Relaxed structures: P63/mmc WSe2(0001) on F-43m BAs(111)A

4 cells of WSe2(0001) on 4 of BAs(111)A, with [2-1-10] along [10-1]; the film is strained by +2.5% and +2.5% in the plane and −0.8% along its normal. The learned potential PET-MAD placed the film on the substrate, for up to three pairs of terminations. DFT then relaxed up to 6 Å on each side of the interface, with the rest of the substrate held and the rest of the film rigid, and the same atoms of each slab alone.

The interface (32 As, 32 B, 32 Se and 16 W atoms), relaxed in r2SCAN+rVV10:
112
Lattice="6.7606 0 0 3.3803 5.8548 0 0 0 60.48" pbc="T T F"
B 6.76 1.955 7.415
As 3.384 3.907 7.883
As 1.657 1.001 8.169
As 5.11 0.999 8.164
As 6.763 3.866 8.171
B 3.383 2.045 8.766
B 4.994 4.836 8.766
B 8.534 4.835 8.765
B 6.766 1.957 9.168
As 3.384 1.963 10.897
As 5.066 4.878 10.898
As 8.46 4.877 10.897
As 6.762 1.953 11.107
B 3.382 0.001 11.599
B 1.716 2.942 11.644
B 5.048 2.944 11.645
B 3.382 5.826 11.645
As 0 0 13.702
As 3.38 0 13.702
As 1.69 2.927 13.702
As 5.07 2.927 13.702
B 1.69 0.976 14.392
B 5.07 0.976 14.392
B 3.38 3.903 14.392
B 6.761 3.903 14.392
As 1.69 0.976 16.462
As 5.07 0.976 16.462
As 3.38 3.903 16.462
As 6.761 3.903 16.462
B 3.38 1.952 17.152
B 6.761 1.952 17.152
B 5.07 4.879 17.152
B 8.451 4.879 17.152
As 3.38 1.952 19.222
As 6.761 1.952 19.222
As 5.07 4.879 19.222
As 8.451 4.879 19.222
B 0 0 19.912
B 3.38 0 19.912
B 1.69 2.927 19.912
B 5.07 2.927 19.912
As 0 0 21.982
As 3.38 0 21.982
As 1.69 2.927 21.982
As 5.07 2.927 21.982
B 1.69 0.976 22.672
B 5.07 0.976 22.672
B 3.38 3.903 22.672
B 6.761 3.903 22.672
As 1.686 0.974 24.741
As 5.078 0.976 24.741
As 3.383 3.909 24.741
As 6.761 3.902 24.746
B 3.381 1.952 25.406
B 6.764 1.959 25.439
B 5.078 4.878 25.436
B 8.451 4.879 25.433
As 6.758 1.84 27.516
As 3.379 1.95 27.479
As 4.974 4.931 27.514
As 8.517 4.917 27.51
B 8.411 2.944 28.074
B 5.111 2.951 28.066
B 6.755 5.811 28.074
Se 10.13 5.846 30.052
Se 3.374 0.02 30.197
Se 1.706 2.909 30.198
Se 5.042 2.909 30.196
W 1.582 0.91 31.774
W 5.165 0.908 31.777
W 6.754 3.898 31.754
W 3.372 4.016 31.777
Se 3.374 0 33.369
Se 1.688 2.919 33.368
Se 5.06 2.919 33.369
Se 10.138 5.851 33.509
Se 3.384 1.944 36.703
Se 6.764 1.944 36.703
Se 5.074 4.872 36.703
Se 8.455 4.872 36.703
W 1.694 0.968 38.344
W 5.075 0.968 38.344
W 3.385 3.896 38.344
W 6.765 3.896 38.344
Se 3.384 1.944 39.984
Se 6.764 1.944 39.984
Se 5.074 4.872 39.984
Se 8.454 4.872 39.984
Se 1.694 0.969 43.192
Se 5.074 0.969 43.192
Se 3.384 3.897 43.192
Se 6.765 3.897 43.192
W 3.385 1.945 44.832
W 6.765 1.945 44.832
W 5.075 4.873 44.832
W 8.455 4.873 44.832
Se 1.694 0.97 46.472
Se 5.074 0.97 46.472
Se 3.384 3.897 46.472
Se 6.764 3.897 46.472
Se 3.392 1.947 49.81
Se 6.772 1.947 49.81
Se 5.082 4.874 49.81
Se 8.463 4.874 49.81
W 1.702 0.971 51.443
W 5.082 0.971 51.443
W 3.392 3.898 51.443
W 6.772 3.898 51.443
Se 3.394 1.947 53.08
Se 6.775 1.947 53.08
Se 5.085 4.875 53.08
Se 8.465 4.875 53.08

The strained slab of P63/mmc WSe2(0001) alone (32 Se and 16 W atoms), relaxed in r2SCAN+rVV10:
48
Lattice="6.7606 0 0 3.3803 5.8548 0 0 0 35.84" pbc="T T F"
Se 1.694 2.914 6.468
Se 5.074 2.915 6.468
Se 3.384 5.842 6.469
Se 6.764 5.842 6.468
W 1.695 0.963 8.105
W 5.074 0.963 8.105
W 3.385 3.89 8.105
W 6.765 3.89 8.104
Se 1.694 2.915 9.74
Se 5.075 2.914 9.74
Se 3.384 5.842 9.74
Se 6.765 5.842 9.74
Se 3.387 1.933 12.962
Se 6.768 1.933 12.962
Se 5.077 4.861 12.962
Se 8.458 4.861 12.962
W 1.697 0.957 14.602
W 5.078 0.957 14.602
W 3.388 3.885 14.602
W 6.768 3.885 14.602
Se 3.387 1.933 16.243
Se 6.767 1.933 16.243
Se 5.077 4.861 16.243
Se 8.457 4.861 16.243
Se 1.697 0.958 19.451
Se 5.078 0.958 19.451
Se 3.387 3.886 19.451
Se 6.768 3.886 19.451
W 3.388 1.934 21.091
W 6.768 1.934 21.091
W 5.078 4.862 21.091
W 8.458 4.862 21.091
Se 1.697 0.959 22.731
Se 5.077 0.959 22.731
Se 3.387 3.886 22.731
Se 6.767 3.886 22.731
Se 3.395 1.936 26.069
Se 6.776 1.936 26.069
Se 5.085 4.863 26.069
Se 8.466 4.863 26.069
W 1.705 0.96 27.702
W 5.085 0.96 27.702
W 3.395 3.887 27.702
W 6.776 3.887 27.702
Se 3.398 1.936 29.339
Se 6.778 1.936 29.339
Se 5.088 4.864 29.339
Se 8.468 4.864 29.339

The interface (32 As, 32 B, 32 Se and 16 W atoms), relaxed in r2SCAN+rVV10:
112
Lattice="6.7606 0 0 3.3803 5.8548 0 0 0 60.48" pbc="T T F"
As 1.729 0.989 6.675
As 5.045 1.001 6.675
As 3.383 3.866 6.676
B 3.382 1.95 7.665
B 6.767 1.071 7.846
B 4.311 5.318 7.849
B 9.213 5.317 7.847
As 6.762 1.909 9.735
As 3.379 1.951 9.709
As 5.034 4.903 9.735
As 8.489 4.901 9.735
B 3.38 0.003 10.393
B 1.695 2.923 10.394
B 5.065 2.924 10.393
B 0 0 10.548
As 0 0 12.509
As 3.38 0 12.509
As 1.69 2.927 12.509
As 5.07 2.927 12.509
B 1.69 0.976 13.199
B 5.07 0.976 13.199
B 3.38 3.903 13.199
B 6.761 3.903 13.199
As 1.69 0.976 15.269
As 5.07 0.976 15.269
As 3.38 3.903 15.269
As 6.761 3.903 15.269
B 3.38 1.952 15.959
B 6.761 1.952 15.959
B 5.07 4.879 15.959
B 8.451 4.879 15.959
As 3.38 1.952 18.029
As 6.761 1.952 18.029
As 5.07 4.879 18.029
As 8.451 4.879 18.029
B 0 0 18.719
B 3.38 0 18.719
B 1.69 2.927 18.719
B 5.07 2.927 18.719
As 0 0 20.789
As 3.38 0 20.789
As 1.69 2.927 20.789
As 5.07 2.927 20.789
B 1.69 0.976 21.479
B 5.07 0.976 21.479
B 3.38 3.903 21.479
B 6.761 3.903 21.479
As 5.07 1.006 23.539
As 3.407 3.887 23.539
As 6.734 3.887 23.539
As 1.69 0.975 23.605
B 8.451 4.878 23.986
B 3.377 1.949 24.305
B 6.764 1.949 24.304
B 5.071 4.883 24.304
As 8.45 4.878 25.933
As 3.36 1.939 26.507
As 6.781 1.939 26.507
As 5.07 4.902 26.507
B 5.071 2.927 26.706
B 8.451 3.148 27.027
B 6.952 5.744 27.028
B 9.949 5.743 27.028
As 8.451 4.878 28.518
Se 1.694 0.973 31.006
Se 5.074 0.994 31.033
Se 3.402 3.89 31.033
Se 6.746 3.89 31.033
W 1.693 2.926 32.652
W 5.074 2.925 32.697
W 3.383 5.852 32.651
W 6.765 5.851 32.652
Se 1.693 0.973 34.285
Se 5.074 0.96 34.303
Se 3.373 3.907 34.303
Se 6.775 3.907 34.304
Se 3.387 1.952 37.578
Se 6.767 1.952 37.578
Se 5.077 4.88 37.578
Se 8.457 4.88 37.578
W 0.007 0.001 39.218
W 3.387 0.001 39.218
W 1.697 2.928 39.218
W 5.077 2.928 39.218
Se 3.386 1.952 40.858
Se 6.767 1.952 40.858
Se 5.077 4.879 40.858
Se 8.457 4.879 40.858
Se 1.697 2.927 44.066
Se 5.077 2.927 44.066
Se 3.387 5.854 44.066
Se 6.767 5.854 44.066
W 3.387 1.951 45.706
W 6.767 1.951 45.706
W 5.077 4.878 45.706
W 8.457 4.878 45.706
Se 1.696 2.926 47.347
Se 5.077 2.926 47.347
Se 3.386 5.854 47.347
Se 6.767 5.854 47.347
Se 3.395 1.95 50.684
Se 6.775 1.95 50.684
Se 5.085 4.877 50.684
Se 8.465 4.877 50.684
W 1.704 2.925 52.317
W 5.085 2.925 52.317
W 3.395 5.853 52.317
W 6.775 5.853 52.317
Se 3.397 1.949 53.954
Se 6.777 1.949 53.954
Se 5.087 4.877 53.954
Se 8.467 4.877 53.954
